Relaxed structures: R-3m KLaS2(10-14) on F-43m InP(110)

2 cells of KLaS2(10-14) on 3 of InP(110), with [1-210] along [1-10]; the film is strained by +0.6% and −2.6% in the plane and +0.7% along its normal. The learned potential PET-MAD placed the film on the substrate, for up to three pairs of terminations. DFT then relaxed up to 6 Å on each side of the interface, with the rest of the substrate held and the rest of the film rigid, and the same atoms of each slab alone.

The interface (33 In, 12 K, 12 La, 33 P and 24 S atoms), relaxed in r2SCAN+rVV10:
114
Lattice="4.162 0 0 0 17.658 0 0 0 53.76" pbc="T T F"
P 2.079 4.235 7.231
P 2.079 10.121 7.231
P 2.079 16.007 7.231
In 4.16 5.468 7.892
In 4.16 11.354 7.892
In 4.16 17.24 7.892
In 2.084 2.93 9.451
In 2.084 8.816 9.451
In 2.084 14.702 9.451
P 0.002 1.466 9.551
P 0.002 7.352 9.551
P 0.002 13.238 9.551
P 2.082 4.383 11.585
In 0.002 5.865 11.645
P 2.082 10.269 11.585
In 0.002 11.752 11.645
P 2.082 16.155 11.585
In 0.002 17.637 11.645
P 0 1.472 13.691
In 2.081 2.943 13.691
P 0 7.357 13.691
In 2.081 8.829 13.691
P 0 13.243 13.691
In 2.081 14.715 13.691
In 0 0 15.772
P 2.081 4.415 15.772
In 0 5.886 15.772
P 2.081 10.3 15.772
In 0 11.772 15.772
P 2.081 16.186 15.772
P 0 1.472 17.853
In 2.081 2.943 17.853
P 0 7.357 17.853
In 2.081 8.829 17.853
P 0 13.243 17.853
In 2.081 14.715 17.853
In 0 0 19.934
P 2.081 4.415 19.934
In 0 5.886 19.934
P 2.081 10.3 19.934
In 0 11.772 19.934
P 2.081 16.186 19.934
P 0 1.472 22.015
In 2.081 2.943 22.015
P 0 7.357 22.015
In 2.081 8.829 22.015
P 0 13.243 22.015
In 2.081 14.715 22.015
P 2.08 4.403 24.091
In 4.16 5.89 24.112
P 2.079 10.329 24.056
In 4.16 11.785 24.124
P 2.079 16.164 24.112
In 4.16 17.642 24.065
P 4.158 7.409 26.147
In 2.077 8.876 26.139
P 4.159 1.473 26.169
In 2.078 2.97 26.199
In 2.077 14.63 26.167
P 4.158 13.182 26.288
In 4.157 17.204 27.77
In 4.156 5.869 28.162
P 2.075 4.379 28.264
P 2.075 10.11 28.303
In 4.156 11.474 28.268
P 2.077 15.971 28.374
S 4.156 6.886 30.592
S 4.156 12.097 30.985
K 2.075 0.68 31.109
La 2.075 4.908 31.122
La 2.075 14.212 31.066
K 2.077 9.305 31.176
S 4.156 16.016 31.306
S 4.156 2.989 31.373
S 2.074 4.996 34.017
S 2.074 13.761 33.97
La 4.155 11.826 34.089
La 4.155 2.96 34.202
K 4.155 7.361 34.16
S 2.074 9.816 34.287
K 4.155 16.222 34.299
S 2.074 0.984 34.374
S 4.157 2.893 37.075
S 4.157 11.722 37.075
La 2.073 0.895 37.241
K 2.073 5.308 37.241
La 2.073 9.724 37.241
K 2.073 14.137 37.241
S 4.152 7.722 37.408
S 4.152 16.551 37.408
S 2.075 0.802 40.156
S 2.075 9.631 40.156
K 4.154 3.217 40.321
La 4.154 7.633 40.322
K 4.154 12.046 40.321
La 4.154 16.462 40.322
S 2.071 5.631 40.489
S 2.071 14.46 40.489
S 4.153 7.543 43.234
S 4.153 16.372 43.234
K 2.072 1.117 43.382
La 2.073 5.564 43.404
K 2.072 9.946 43.382
La 2.073 14.393 43.404
S 4.151 3.537 43.504
S 4.151 12.366 43.504
La 4.153 3.359 46.312
S 2.075 5.394 46.274
La 4.153 12.188 46.312
S 2.075 14.223 46.274
K 4.157 7.886 46.499
K 4.157 16.715 46.499
S 2.072 1.503 46.557
S 2.072 10.332 46.557

The strained slab of R-3m KLaS2(10-14) alone (12 K, 12 La and 24 S atoms), relaxed in r2SCAN+rVV10:
48
Lattice="4.162 0 0 0 17.658 0 0 0 28.8" pbc="T T F"
S 4.156 7.032 6.609
S 4.155 15.861 6.61
K 2.077 0.648 6.651
K 2.076 9.477 6.651
S 4.157 3.141 6.881
La 2.075 5.167 6.862
S 4.155 11.97 6.88
La 2.074 13.995 6.862
S 2.074 4.972 9.665
S 2.073 13.801 9.665
La 4.156 2.95 9.769
K 4.155 7.401 9.8
La 4.154 11.779 9.769
K 4.155 16.231 9.799
S 2.074 0.976 9.939
S 2.073 9.805 9.939
S 4.157 2.883 12.691
S 4.157 11.712 12.691
La 2.073 0.884 12.857
K 2.074 5.298 12.857
La 2.073 9.713 12.857
K 2.074 14.127 12.857
S 4.152 7.712 13.024
S 4.152 16.541 13.024
S 2.076 0.792 15.772
S 2.076 9.621 15.772
K 4.154 3.207 15.937
La 4.154 7.622 15.938
K 4.154 12.036 15.937
La 4.154 16.452 15.938
S 2.071 5.621 16.105
S 2.071 14.45 16.105
S 4.153 7.533 18.85
S 4.153 16.362 18.85
K 2.072 1.107 18.998
La 2.073 5.553 19.02
K 2.072 9.935 18.998
La 2.073 14.383 19.02
S 4.151 3.527 19.12
S 4.151 12.356 19.12
La 4.154 3.349 21.928
S 2.075 5.384 21.89
La 4.154 12.178 21.928
S 2.075 14.213 21.89
K 4.157 7.876 22.115
K 4.157 16.705 22.115
S 2.072 1.493 22.173
S 2.072 10.322 22.173
